Relaxed structures: bilayer Co2SbTe2

The layers stand free in vacuum.

One layer alone (Co2SbTe2), relaxed in r2SCAN+rVV10:
5
Lattice="3.7702 0 0 -1.8851 3.2651 0 0 0 29.16" pbc="T T F"
Te 0 2.177 16.003
Co 0 0 17.35
Sb 1.885 1.088 18.656
Co 0 0 19.962
Te 0 2.177 21.309
